Relaxed structures from a DFT study of interstitial H in amorphous In-Ga oxide (In:Ga = 1:2)

They can include metastable forms and reference structures, such as a clean host or a free molecule. Learned potentials proposed many of the starting structures, and made any amorphous part.

A periodic cell (Ga48HIn24O108, charge +1), relaxed in HSE06:
181
Lattice="12.9683 0 0 0 12.9683 0 0 0 12.9683" pbc="T T T"
O 6.51 12.544 0.044
O 11.022 10.194 0.119
O 6.846 4.855 0.204
In 8.658 5.959 0.263
In 10.22 3.004 0.505
O 10.33 7.184 0.51
O 3.537 11.19 0.578
Ga 4.393 2.473 0.747
In 3.85 5.83 0.74
Ga 4.778 12.497 0.653
O 12.216 5.001 0.802
Ga 1.236 11.718 0.789
O 9.272 12.015 0.908
Ga 7.989 0.374 0.957
O 5.364 8.923 0.975
Ga 0.897 4.224 1.114
O 1.066 9.908 1.058
Ga 12.563 1.209 1.179
O 12.416 12.321 1.167
Ga 7.296 9.122 1.319
O 1.718 0.357 1.451
Ga 11.757 6.627 1.537
O 6.036 2.29 1.66
Ga 6.883 3.943 1.746
O 8.887 4.211 1.703
O 7.71 7.264 1.737
Ga 11.045 11.177 1.728
O 10.872 1.688 1.912
O 3.147 7.474 1.922
O 0.506 2.677 2.059
O 2.137 5.11 2.148
O 3.338 2.496 2.255
O 5.045 5.15 2.33
Ga 4.423 8.609 2.542
O 8.811 9.426 2.496
O 6.567 10.734 2.526
O 4.576 12.947 2.47
O 0.114 7.338 2.561
O 7.892 0.501 2.83
Ga 2.843 0.804 2.768
Ga 0.49 9.316 2.795
O 11.689 9.77 2.929
O 10.481 6.35 3.02
Ga 1.829 6.802 3.14
Ga 8.974 7.71 3.131
In 8.387 11.357 3.291
O 10.417 11.918 3.379
Ga 5.194 11.446 3.483
In 6.055 1.355 3.625
In 3.539 4.125 3.597
O 7.051 4.222 3.587
O 1.218 10.99 3.58
In 10.272 1.028 3.743
In 9.141 4.696 3.707
Ga 6.182 5.984 3.685
O 4.033 10.066 3.695
O 5.528 7.774 3.766
Ga 0.298 2.618 3.906
O 1.715 8.497 3.995
O 12.447 1.018 4.202
O 7.999 6.521 4.301
O 2.481 0.482 4.533
O 9.683 2.911 4.526
O 12.338 4.038 4.58
O 2.414 5.686 4.644
O 4.504 2.467 4.74
Ga 11.254 6.648 4.708
H 8.041 2.643 4.843
Ga 2.335 10.049 4.8
O 5.747 12.566 4.808
O 1.849 3.102 4.941
O 10.029 8.053 4.94
In 10.94 10.085 4.873
In 0.61 12.448 4.934
O 5.011 5.295 5.002
O 8.918 10.623 5.187
O 7.253 2.208 5.278
O 12.915 6.513 5.317
Ga 0.838 4.819 5.541
In 5.286 8.647 5.61
O 9.587 0.474 5.689
O 10.149 5.493 5.726
Ga 3 1.724 5.864
In 5.692 3.63 6.016
Ga 8.771 6.868 6.107
O 3.352 9.197 6.108
O 12.495 9.188 6.057
In 10.895 3.507 6.213
Ga 3.583 5.991 6.24
O 1.538 11.128 6.263
O 11.877 11.729 6.271
O 7.442 8.225 6.425
Ga 7.891 10.005 6.505
O 6.091 10.371 6.476
Ga 8.323 1.407 6.638
Ga 0.486 7.695 6.661
Ga 10.935 0.208 6.899
In 5.388 12.251 6.902
O 11.864 1.798 6.994
O 1.923 6.465 7.035
O 4.829 7.158 6.979
O 3.82 4.311 7.078
O 7.672 5.715 7.127
O 4.348 1.07 7.159
O 0.167 4.12 7.184
O 1.704 1.18 7.266
O 9.141 2.865 7.345
Ga 0.036 10.523 7.377
O 7.291 0.222 7.55
Ga 2.947 9.709 7.805
O 6.167 3.178 7.943
Ga 0.407 2.354 8.047
O 9.635 7.685 7.995
O 3.617 11.43 7.962
O 12.502 6.871 8.141
In 6.568 7.207 8.13
O 1.231 9.015 8.082
O 8.758 10.487 8.057
Ga 2.323 12.716 8.373
O 9.966 0 8.476
In 7.979 4.18 8.468
Ga 4.585 4.52 8.732
In 1.177 5.361 8.672
O 11.778 9.71 8.729
Ga 10.789 6.525 8.813
Ga 9.996 9.335 8.792
Ga 8.206 12.119 8.79
O 0.758 11.741 8.867
O 9.982 4.916 9.007
In 5.075 1.547 9.097
O 3.973 8.947 9.192
O 6.205 11.619 9.179
O 5.918 5.664 9.303
O 1.341 3.378 9.431
Ga 0.011 8.339 9.51
O 12.506 1.485 9.612
O 3.142 5.448 9.594
O 6.744 8.703 9.618
Ga 5.41 10.02 9.625
O 3.25 0.474 9.845
Ga 10.865 0.692 9.947
O 4.507 3.24 10.048
O 1.174 7.004 10.265
O 9.761 2.119 10.445
O 11.481 7.199 10.441
O 6.514 1.047 10.537
O 7.606 3.781 10.482
Ga 10.312 3.944 10.522
In 3.305 7.34 10.457
O 12.157 4.198 10.64
O 9.562 9.271 10.619
Ga 0.056 11.463 10.591
O 8.326 12.1 10.666
O 11.311 12.133 10.885
Ga 0.076 2.57 11.028
O 0.179 9.615 11.009
Ga 7.941 2.111 11.129
In 2.818 3.789 11.076
Ga 7.85 8.533 11.119
Ga 6.493 12.202 11.117
In 6.25 5.317 11.311
O 7.871 6.764 11.421
O 5.282 10.658 11.372
Ga 2.561 0.547 11.559
In 12.827 5.845 11.711
O 1.706 2.135 11.8
O 1.345 12.114 11.849
O 4.587 6.533 11.888
O 2.894 8.774 11.982
In 9.567 11.147 12
In 11.049 8.465 12.059
O 9.845 4.519 12.155
O 1.571 4.851 12.425
Ga 1.141 8.921 12.487
O 12.044 2.102 12.567
O 7.849 9.634 12.581
O 4.045 0.94 12.679
O 4.15 3.95 12.744
Ga 4.282 9.77 12.684
O 12.895 7.591 12.836
O 8.446 1.805 12.873

A periodic cell (Ga48HIn24O108, charge +1), relaxed in r2SCAN:
181
Lattice="12.9683 0 0 0 12.9683 0 0 0 12.9683" pbc="T T T"
O 8.261 2.01 0.097
O 10.999 10.159 0.141
O 6.531 12.514 0.057
O 6.828 4.747 0.309
In 8.618 5.951 0.309
O 10.306 7.159 0.545
In 10.642 3.228 0.599
In 3.485 5.91 0.59
O 3.517 11.211 0.573
Ga 4.43 2.496 0.716
Ga 4.797 12.509 0.678
O 12.193 4.926 0.84
Ga 1.32 11.685 0.8
O 9.292 12.047 0.876
Ga 8.001 0.374 0.969
O 5.328 8.91 0.961
Ga 0.906 4.162 1.148
O 1.089 9.874 1.07
Ga 12.654 1.12 1.232
O 12.464 12.238 1.167
Ga 7.392 3.421 1.442
H 5.658 5.121 1.406
Ga 7.252 9.109 1.364
O 1.701 0.379 1.451
O 6.025 2.15 1.636
Ga 11.704 6.584 1.593
O 9.128 4.169 1.715
Ga 11.057 11.154 1.733
O 10.909 1.605 1.84
O 7.638 7.201 1.818
O 3.002 7.545 1.897
O 0.502 2.665 2.127
O 4.983 5.444 2.073
O 3.315 2.545 2.188
O 2.103 5.109 2.177
Ga 4.379 8.568 2.515
O 8.762 9.379 2.542
O 6.55 10.751 2.484
O 4.541 12.944 2.488
O 0.076 7.31 2.57
O 7.956 0.52 2.845
Ga 2.842 0.85 2.772
Ga 0.469 9.313 2.8
O 11.662 9.72 2.923
O 10.442 6.289 3.049
O 7.016 4.198 3.197
Ga 1.776 6.816 3.182
Ga 8.962 7.659 3.188
In 8.365 11.351 3.321
O 10.415 11.883 3.378
Ga 6.249 5.97 3.504
Ga 5.168 11.438 3.467
In 3.504 4.099 3.607
O 1.206 10.996 3.576
In 10.255 1.025 3.704
In 6.108 1.385 3.682
O 5.521 7.754 3.72
O 4.017 10.041 3.684
In 9.017 4.557 3.801
Ga 0.266 2.646 3.98
O 1.649 8.497 4.046
O 12.443 1.019 4.188
O 7.981 6.417 4.35
O 2.457 0.491 4.528
O 9.925 2.917 4.522
O 12.388 4.133 4.597
O 2.44 5.717 4.623
O 4.424 2.436 4.703
Ga 11.23 6.585 4.724
O 5.027 5.222 4.808
Ga 2.329 10.051 4.795
O 5.808 12.511 4.792
O 9.999 8.022 4.945
In 10.917 10.072 4.877
O 1.837 3.13 5
In 0.595 12.455 4.96
O 8.89 10.613 5.213
O 7.123 2.288 5.264
O 12.91 6.554 5.309
Ga 0.861 4.877 5.605
In 5.298 8.637 5.576
O 9.543 0.451 5.651
O 10.152 5.503 5.829
Ga 2.992 1.728 5.868
In 5.688 3.599 5.982
O 3.344 9.161 6.09
O 12.456 9.202 6.091
Ga 3.597 5.979 6.181
Ga 8.763 6.85 6.151
In 10.937 3.531 6.277
O 1.541 11.109 6.283
O 11.858 11.74 6.283
Ga 8.261 1.514 6.448
O 7.431 8.215 6.422
Ga 7.87 10.001 6.542
O 6.058 10.344 6.563
Ga 0.475 7.713 6.66
Ga 10.872 0.217 6.886
O 4.848 7.103 6.916
In 5.429 12.286 6.887
O 11.873 1.761 6.986
O 3.849 4.315 7.026
O 1.879 6.367 6.985
O 4.347 1.089 7.157
O 0.107 4.099 7.224
O 7.657 5.714 7.181
O 1.692 1.154 7.262
O 9.157 2.839 7.349
Ga 0.008 10.538 7.395
O 7.307 0.301 7.526
Ga 2.933 9.734 7.767
Ga 0.389 2.311 8.048
O 6.135 3.241 7.982
O 9.606 7.689 8.024
O 3.64 11.434 7.965
O 12.492 6.873 8.145
O 1.232 8.986 8.077
O 8.74 10.509 8.085
In 6.549 7.219 8.157
Ga 2.343 12.715 8.379
In 8.001 4.146 8.475
O 9.985 12.956 8.503
Ga 4.626 4.512 8.698
In 1.144 5.338 8.687
Ga 10.775 6.516 8.808
Ga 9.971 9.347 8.818
O 11.763 9.716 8.759
Ga 8.213 12.191 8.768
O 0.775 11.723 8.883
O 10.017 4.878 9.012
In 5.137 1.547 9.092
O 3.994 8.953 9.129
O 6.197 11.694 9.182
O 1.345 3.333 9.444
O 5.84 5.735 9.373
Ga 0.001 8.339 9.514
O 12.501 1.461 9.629
O 3.123 5.419 9.554
O 6.738 8.742 9.629
Ga 5.402 10.072 9.583
O 3.276 0.489 9.84
Ga 10.859 0.669 9.982
O 4.562 3.254 10.061
O 1.178 6.998 10.268
In 3.334 7.349 10.371
O 7.621 3.812 10.521
O 11.472 7.175 10.451
O 6.538 1.085 10.602
O 9.769 2.091 10.569
Ga 10.316 3.932 10.552
O 9.531 9.241 10.645
Ga 0.069 11.456 10.612
O 12.178 4.173 10.685
O 8.335 12.119 10.665
O 11.322 12.116 10.923
Ga 0.145 2.544 11.01
O 0.168 9.599 11.027
In 2.856 3.786 11.051
Ga 6.501 12.219 11.125
Ga 7.946 2.158 11.221
Ga 7.797 8.516 11.156
In 6.163 5.24 11.378
O 5.263 10.675 11.353
O 7.771 6.747 11.501
Ga 2.6 0.54 11.557
In 12.84 5.852 11.697
O 1.778 2.152 11.82
O 4.531 6.545 11.875
O 2.889 8.768 11.95
O 1.375 12.113 11.851
In 9.556 11.12 11.995
In 11.031 8.435 12.076
O 9.859 4.55 12.169
O 1.633 4.911 12.492
Ga 1.141 8.895 12.495
O 12.221 2.114 12.618
O 7.832 9.609 12.627
O 4.075 0.939 12.675
O 4.206 3.994 12.718
Ga 4.266 9.781 12.664
O 12.895 7.557 12.861

A periodic cell (Ga48HIn24O108, charge +1), relaxed in HSE06:
181
Lattice="12.9683 0 0 0 12.9683 0 0 0 12.9683" pbc="T T T"
O 6.515 12.518 0.04
O 8.202 2.008 0.095
O 10.984 10.156 0.138
O 6.834 4.756 0.296
In 8.63 5.951 0.314
O 10.333 7.138 0.522
O 3.521 11.217 0.542
In 10.669 3.263 0.621
In 3.508 5.895 0.613
Ga 4.414 2.499 0.746
Ga 4.787 12.517 0.665
Ga 1.302 11.692 0.788
O 9.301 12.075 0.832
O 12.199 4.93 0.864
Ga 7.985 0.365 0.959
O 5.343 8.921 0.97
O 1.087 9.882 1.057
Ga 12.641 1.126 1.216
Ga 0.91 4.175 1.16
O 12.453 12.247 1.159
Ga 7.382 3.422 1.427
H 5.699 5.166 1.402
Ga 7.28 9.113 1.354
O 1.689 0.369 1.465
Ga 11.71 6.586 1.598
O 6.007 2.164 1.664
O 9.121 4.169 1.712
Ga 11.051 11.16 1.723
O 10.915 1.633 1.847
O 7.681 7.225 1.788
O 3.026 7.525 1.918
O 0.5 2.666 2.117
O 5.019 5.467 2.065
O 3.31 2.527 2.222
O 2.115 5.1 2.198
Ga 4.409 8.545 2.521
O 6.565 10.743 2.505
O 4.532 12.926 2.479
O 0.094 7.315 2.555
O 8.77 9.381 2.559
O 7.934 0.495 2.834
Ga 2.841 0.825 2.777
Ga 0.483 9.312 2.792
O 11.684 9.751 2.938
O 10.446 6.299 3.049
O 7.022 4.195 3.192
Ga 1.784 6.814 3.19
Ga 8.951 7.653 3.19
In 8.367 11.341 3.335
O 10.393 11.892 3.349
Ga 6.219 5.925 3.546
Ga 5.17 11.429 3.462
In 3.453 4.06 3.65
O 1.237 10.978 3.556
In 10.251 1.02 3.687
In 6.102 1.372 3.684
O 5.523 7.725 3.744
O 4.033 10.023 3.676
In 9.005 4.559 3.782
Ga 0.254 2.615 3.963
O 1.643 8.488 4.056
O 12.431 0.996 4.191
O 7.972 6.406 4.347
O 2.427 0.475 4.528
O 9.887 2.908 4.495
O 12.361 4.089 4.594
O 4.392 2.402 4.727
O 2.403 5.695 4.653
Ga 11.215 6.57 4.733
O 4.99 5.163 4.811
Ga 2.344 10.037 4.792
O 5.765 12.518 4.79
In 10.918 10.045 4.877
In 0.579 12.413 4.915
O 1.817 3.104 4.977
O 9.992 8.005 4.95
O 8.916 10.608 5.216
O 7.083 2.269 5.278
O 12.893 6.527 5.325
O 9.561 0.471 5.643
Ga 0.83 4.843 5.574
In 5.312 8.643 5.575
O 10.138 5.479 5.815
Ga 2.97 1.687 5.874
In 5.628 3.543 6.012
O 3.373 9.184 6.093
O 12.445 9.192 6.093
In 10.903 3.502 6.236
Ga 3.582 5.984 6.2
Ga 8.762 6.842 6.154
O 1.526 11.098 6.25
O 11.864 11.743 6.273
Ga 8.253 1.5 6.434
O 7.444 8.214 6.434
Ga 7.889 9.995 6.541
O 6.087 10.354 6.515
Ga 0.471 7.709 6.659
Ga 10.889 0.227 6.875
O 4.877 7.093 6.88
In 5.434 12.277 6.891
O 11.873 1.788 6.989
O 1.915 6.459 7.017
O 3.834 4.335 7.057
O 4.361 1.079 7.174
O 0.164 4.116 7.21
O 7.685 5.731 7.225
O 1.71 1.181 7.296
O 9.139 2.838 7.327
Ga 0.015 10.539 7.383
O 7.323 0.268 7.503
Ga 2.941 9.731 7.77
O 3.624 11.44 7.944
O 6.124 3.259 7.997
O 9.643 7.688 8.023
Ga 0.393 2.343 8.053
O 1.231 9.017 8.075
O 8.757 10.501 8.082
O 12.508 6.871 8.154
In 6.544 7.213 8.152
Ga 2.345 12.718 8.392
O 9.995 -0.001 8.489
In 8.011 4.135 8.468
Ga 4.624 4.518 8.723
In 1.182 5.365 8.661
Ga 10.791 6.513 8.821
Ga 9.989 9.341 8.817
O 11.774 9.722 8.755
Ga 8.229 12.183 8.755
O 0.772 11.743 8.876
O 10.018 4.883 9.035
In 5.112 1.55 9.108
O 4.003 8.947 9.133
O 6.196 11.67 9.17
O 5.814 5.763 9.387
O 1.311 3.382 9.463
Ga 0.013 8.354 9.509
O 12.483 1.502 9.627
O 3.121 5.427 9.58
O 6.75 8.724 9.628
Ga 5.42 10.051 9.595
O 3.278 0.475 9.854
Ga 10.854 0.688 9.971
O 4.522 3.244 10.058
O 1.195 7.019 10.263
In 3.346 7.351 10.388
O 7.597 3.819 10.502
O 11.492 7.194 10.451
O 6.544 1.075 10.573
O 9.751 2.098 10.562
Ga 10.31 3.936 10.571
O 9.549 9.242 10.645
Ga 0.07 11.468 10.6
O 8.335 12.099 10.645
O 12.159 4.196 10.742
O 11.326 12.132 10.905
Ga 0.132 2.57 11.013
O 0.188 9.617 11.018
In 2.846 3.803 11.068
Ga 6.508 12.212 11.108
Ga 7.928 2.173 11.219
Ga 7.82 8.527 11.151
In 6.201 5.296 11.375
O 5.285 10.658 11.353
O 7.794 6.763 11.514
Ga 2.592 0.555 11.563
In 12.877 5.88 11.68
O 1.767 2.164 11.799
O 1.362 12.133 11.849
O 4.527 6.529 11.887
O 2.905 8.767 11.957
In 9.572 11.133 11.977
In 11.041 8.436 12.08
O 9.817 4.515 12.186
O 1.629 4.925 12.51
Ga 1.153 8.908 12.48
O 12.21 2.123 12.618
O 7.846 9.616 12.619
O 4.055 0.954 12.691
O 4.167 3.984 12.748
Ga 4.281 9.782 12.669
O 12.908 7.571 12.844

A periodic cell (Ga48HIn24O108, charge +1), relaxed in r2SCAN:
181
Lattice="12.9683 0 0 0 12.9683 0 0 0 12.9683" pbc="T T T"
O 8.264 2.036 0.078
O 10.98 10.171 0.15
O 6.524 12.534 0.058
O 6.916 4.782 0.218
In 8.668 5.947 0.227
In 10.627 3.226 0.574
O 10.276 7.212 0.579
O 3.509 11.229 0.564
Ga 4.441 2.529 0.725
In 3.634 5.891 0.679
Ga 4.786 12.531 0.666
O 12.185 4.939 0.841
Ga 1.328 11.673 0.812
O 9.265 12.058 0.881
Ga 7.998 0.41 0.955
O 5.284 8.92 0.963
O 1.077 9.864 1.084
Ga 12.63 1.115 1.176
Ga 0.907 4.198 1.191
O 12.47 12.233 1.173
O 1.71 0.379 1.424
Ga 7.354 3.504 1.416
Ga 7.192 9.158 1.354
Ga 11.722 6.615 1.571
O 6.035 2.195 1.654
O 9.138 4.189 1.687
Ga 11.075 11.14 1.742
O 10.891 1.599 1.811
O 7.571 7.188 1.784
O 2.928 7.569 1.865
O 0.468 2.65 2.081
O 3.285 2.583 2.158
O 2.026 5.108 2.31
O 4.8 5.454 2.321
Ga 4.294 8.584 2.509
O 8.736 9.363 2.496
O 6.534 10.76 2.473
O 4.537 12.962 2.479
O 0.057 7.303 2.636
O 7.948 0.515 2.838
Ga 2.831 0.894 2.751
Ga 0.464 9.271 2.817
O 11.651 9.704 2.932
Ga 6.394 6.202 2.979
O 10.471 6.312 3.038
O 7.053 4.355 3.124
Ga 1.789 6.791 3.221
Ga 9.036 7.699 3.19
In 8.368 11.347 3.284
O 10.414 11.876 3.368
Ga 5.138 11.43 3.454
In 3.623 4.158 3.587
O 1.176 10.939 3.572
In 10.218 1.029 3.668
In 6.08 1.333 3.655
O 5.514 7.798 3.663
O 3.963 10.062 3.66
In 9.047 4.621 3.772
Ga 0.214 2.608 3.922
O 1.666 8.463 4.085
O 12.384 0.997 4.177
H 6.035 4.523 4.294
O 8.013 6.505 4.288
O 2.368 0.429 4.47
O 9.839 2.914 4.501
O 4.298 2.299 4.63
O 12.337 4.101 4.552
Ga 11.294 6.589 4.708
O 2.528 5.679 4.757
Ga 2.32 10.041 4.817
O 5.773 12.481 4.794
O 5.296 4.832 4.898
O 10.065 8.036 4.943
In 10.915 10.078 4.893
In 0.523 12.4 4.904
O 1.76 3.073 4.971
O 8.87 10.597 5.179
O 7.038 2.244 5.256
O 12.967 6.493 5.35
Ga 0.852 4.77 5.536
In 5.328 8.62 5.548
O 9.555 0.446 5.627
Ga 2.863 1.655 5.801
O 10.161 5.51 5.774
Ga 8.763 6.868 6.102
O 3.38 9.181 6.101
O 12.468 9.191 6.096
In 5.426 3.178 6.204
In 10.896 3.528 6.236
O 1.519 11.118 6.269
O 11.836 11.732 6.287
Ga 8.254 1.505 6.384
Ga 3.498 6.029 6.367
O 7.44 8.236 6.401
Ga 7.857 10.027 6.537
O 6.042 10.342 6.586
Ga 0.477 7.716 6.687
O 4.918 7.047 6.834
Ga 10.876 0.24 6.876
In 5.421 12.301 6.899
O 11.875 1.793 6.967
O 4.41 1.205 7.12
O 3.769 4.335 7.119
O 0.168 4.12 7.197
O 7.75 5.779 7.247
O 1.927 6.572 7.18
O 1.691 1.139 7.267
O 9.135 2.826 7.306
Ga 0.007 10.538 7.408
O 7.319 0.29 7.482
Ga 2.941 9.746 7.774
O 3.616 11.479 7.943
Ga 0.395 2.332 8.036
O 9.619 7.733 8.032
O 6.121 3.237 8.121
O 1.222 9.063 8.12
O 8.742 10.539 8.069
O 12.482 6.895 8.169
In 6.574 7.234 8.15
In 8.019 4.145 8.444
Ga 2.292 12.705 8.412
O 9.992 0.008 8.494
In 1.125 5.347 8.712
Ga 4.601 4.524 8.771
Ga 10.756 6.542 8.819
Ga 9.968 9.382 8.82
O 11.76 9.742 8.776
Ga 8.218 12.218 8.752
O 0.735 11.748 8.902
O 10.065 4.865 8.956
O 4.007 8.962 9.123
In 5.08 1.533 9.179
O 6.166 11.738 9.177
O 1.353 3.323 9.434
O 5.775 5.805 9.384
Ga 12.964 8.355 9.531
O 12.495 1.471 9.604
O 3.09 5.43 9.623
O 6.755 8.781 9.605
Ga 5.409 10.091 9.573
O 3.241 0.486 9.859
Ga 10.858 0.685 9.98
O 4.513 3.254 10.114
O 1.161 7.027 10.312
In 3.329 7.365 10.401
O 9.769 2.114 10.543
O 7.648 3.862 10.495
Ga 10.35 3.94 10.509
O 11.453 7.174 10.474
O 6.545 1.105 10.619
Ga 0.045 11.455 10.634
O 8.327 12.12 10.647
O 12.216 4.194 10.655
O 9.531 9.289 10.652
O 11.307 12.138 10.936
Ga 0.143 2.547 10.988
In 2.827 3.821 11.113
Ga 7.8 8.558 11.14
O 0.128 9.6 11.064
Ga 6.505 12.235 11.128
Ga 7.944 2.209 11.208
O 5.266 10.689 11.348
In 6.174 5.303 11.367
O 7.815 6.786 11.443
Ga 2.577 0.555 11.592
In 12.842 5.854 11.722
O 1.753 2.166 11.84
O 4.553 6.602 11.908
O 2.864 8.82 11.923
O 1.36 12.116 11.859
In 9.551 11.149 12
O 9.935 4.583 12.127
In 11.019 8.454 12.074
Ga 1.13 8.881 12.514
O 12.168 2.081 12.559
O 1.645 4.94 12.556
O 7.801 9.63 12.625
Ga 4.252 9.799 12.648
O 4.078 0.97 12.668
O 4.236 4.018 12.719
O 12.863 7.558 12.905

A periodic cell (Ga48HIn24O108, charge +1), relaxed in HSE06:
181
Lattice="12.9683 0 0 0 12.9683 0 0 0 12.9683" pbc="T T T"
O 6.505 12.531 0.043
O 8.195 2.031 0.081
O 10.97 10.166 0.143
O 6.905 4.789 0.216
In 8.666 5.94 0.246
O 3.51 11.236 0.537
In 10.659 3.262 0.603
O 10.284 7.194 0.569
In 3.655 5.883 0.692
Ga 4.774 12.538 0.657
Ga 4.421 2.53 0.751
Ga 1.31 11.686 0.795
O 9.273 12.082 0.834
Ga 7.979 0.395 0.946
O 12.186 4.949 0.855
O 5.292 8.932 0.972
O 1.073 9.878 1.069
Ga 12.621 1.125 1.171
Ga 0.905 4.21 1.195
O 12.457 12.246 1.16
O 1.695 0.374 1.441
Ga 7.342 3.501 1.404
Ga 7.203 9.155 1.356
Ga 11.723 6.619 1.575
O 6.01 2.213 1.688
O 9.128 4.186 1.688
Ga 11.069 11.149 1.729
O 10.894 1.624 1.818
O 7.574 7.183 1.799
O 2.953 7.557 1.873
O 0.46 2.66 2.078
O 3.28 2.572 2.193
O 2.026 5.111 2.313
O 4.792 5.449 2.342
Ga 4.309 8.582 2.515
O 8.735 9.352 2.51
O 6.546 10.746 2.498
O 4.529 12.948 2.473
O 0.073 7.321 2.605
O 7.92 0.484 2.827
Ga 2.828 0.878 2.757
Ga 0.473 9.278 2.806
O 11.668 9.738 2.945
Ga 6.391 6.199 2.983
O 10.475 6.317 3.043
O 7.053 4.367 3.116
Ga 1.795 6.795 3.211
Ga 9.031 7.692 3.207
In 8.368 11.334 3.298
O 10.388 11.888 3.337
Ga 5.139 11.426 3.452
In 3.615 4.152 3.599
O 1.193 10.933 3.562
In 10.22 1.026 3.656
In 6.07 1.321 3.663
O 5.521 7.795 3.675
O 3.968 10.059 3.652
In 9.034 4.621 3.758
Ga 0.213 2.597 3.917
O 1.665 8.461 4.079
O 12.381 0.988 4.182
H 6.029 4.506 4.291
O 8.023 6.494 4.3
O 2.347 0.433 4.473
O 9.819 2.912 4.469
O 12.324 4.075 4.57
O 4.285 2.292 4.66
Ga 11.279 6.567 4.724
O 2.521 5.67 4.763
Ga 2.327 10.033 4.812
O 5.733 12.488 4.795
O 5.294 4.797 4.898
In 10.923 10.056 4.895
In 0.518 12.38 4.874
O 1.752 3.07 4.954
O 10.067 8.021 4.952
O 8.898 10.588 5.181
O 7.018 2.218 5.266
O 12.958 6.484 5.345
Ga 0.846 4.758 5.526
In 5.336 8.622 5.549
O 9.574 0.469 5.621
Ga 2.846 1.656 5.799
O 10.153 5.488 5.776
Ga 8.765 6.855 6.114
O 3.4 9.199 6.098
O 12.464 9.187 6.098
In 5.418 3.162 6.217
In 10.868 3.497 6.197
O 1.51 11.113 6.244
O 11.844 11.735 6.274
Ga 8.248 1.488 6.383
Ga 3.498 6.03 6.366
O 7.449 8.228 6.414
Ga 7.876 10.014 6.533
O 6.07 10.35 6.533
Ga 0.467 7.709 6.684
O 4.924 7.05 6.818
Ga 10.893 0.245 6.867
In 5.426 12.29 6.902
O 11.874 1.814 6.973
O 4.425 1.187 7.148
O 3.781 4.351 7.13
O 0.224 4.13 7.198
O 1.94 6.604 7.175
O 1.712 1.173 7.292
O 9.118 2.829 7.287
O 7.765 5.783 7.278
Ga 0.017 10.54 7.396
O 7.334 0.254 7.468
Ga 2.947 9.742 7.773
O 3.607 11.479 7.923
Ga 0.4 2.361 8.043
O 9.651 7.725 8.032
O 6.117 3.248 8.123
In 6.564 7.223 8.143
O 1.225 9.075 8.112
O 8.758 10.524 8.065
O 12.495 6.889 8.175
In 8.025 4.135 8.444
Ga 2.304 12.713 8.411
O 10.001 0.014 8.482
In 1.158 5.369 8.694
Ga 8.233 12.201 8.743
Ga 4.606 4.526 8.783
Ga 10.772 6.533 8.831
Ga 9.985 9.369 8.82
O 11.77 9.743 8.768
O 0.742 11.763 8.89
O 10.054 4.871 8.991
O 4.008 8.958 9.13
In 5.069 1.541 9.185
O 6.171 11.704 9.168
O 5.769 5.815 9.392
O 1.321 3.37 9.462
Ga 0.006 8.367 9.525
O 12.481 1.508 9.605
O 3.096 5.44 9.633
O 6.759 8.752 9.609
Ga 5.422 10.066 9.586
O 3.25 0.473 9.865
Ga 10.855 0.702 9.967
O 4.482 3.247 10.106
O 1.174 7.039 10.303
In 3.336 7.365 10.416
O 9.751 2.113 10.544
O 7.625 3.857 10.484
Ga 10.336 3.939 10.535
O 11.47 7.194 10.472
O 6.548 1.089 10.592
Ga 0.053 11.467 10.618
O 8.326 12.096 10.632
O 12.188 4.211 10.711
O 9.541 9.285 10.652
O 11.314 12.15 10.914
Ga 0.132 2.572 10.995
O 0.151 9.618 11.048
In 2.822 3.833 11.121
Ga 7.813 8.561 11.141
Ga 6.509 12.223 11.112
Ga 7.926 2.213 11.211
O 5.282 10.669 11.348
In 6.207 5.344 11.363
O 7.829 6.795 11.47
Ga 2.572 0.568 11.587
In 12.874 5.878 11.707
O 1.747 2.174 11.819
O 4.551 6.583 11.914
O 2.874 8.809 11.935
O 1.352 12.135 11.854
In 9.574 11.162 11.979
In 11.013 8.447 12.081
O 9.886 4.547 12.151
Ga 1.132 8.896 12.5
O 12.166 2.1 12.57
O 1.634 4.942 12.558
O 7.811 9.617 12.63
O 4.058 0.982 12.684
O 4.196 4.008 12.744
Ga 4.258 9.8 12.651
O 12.864 7.573 12.882
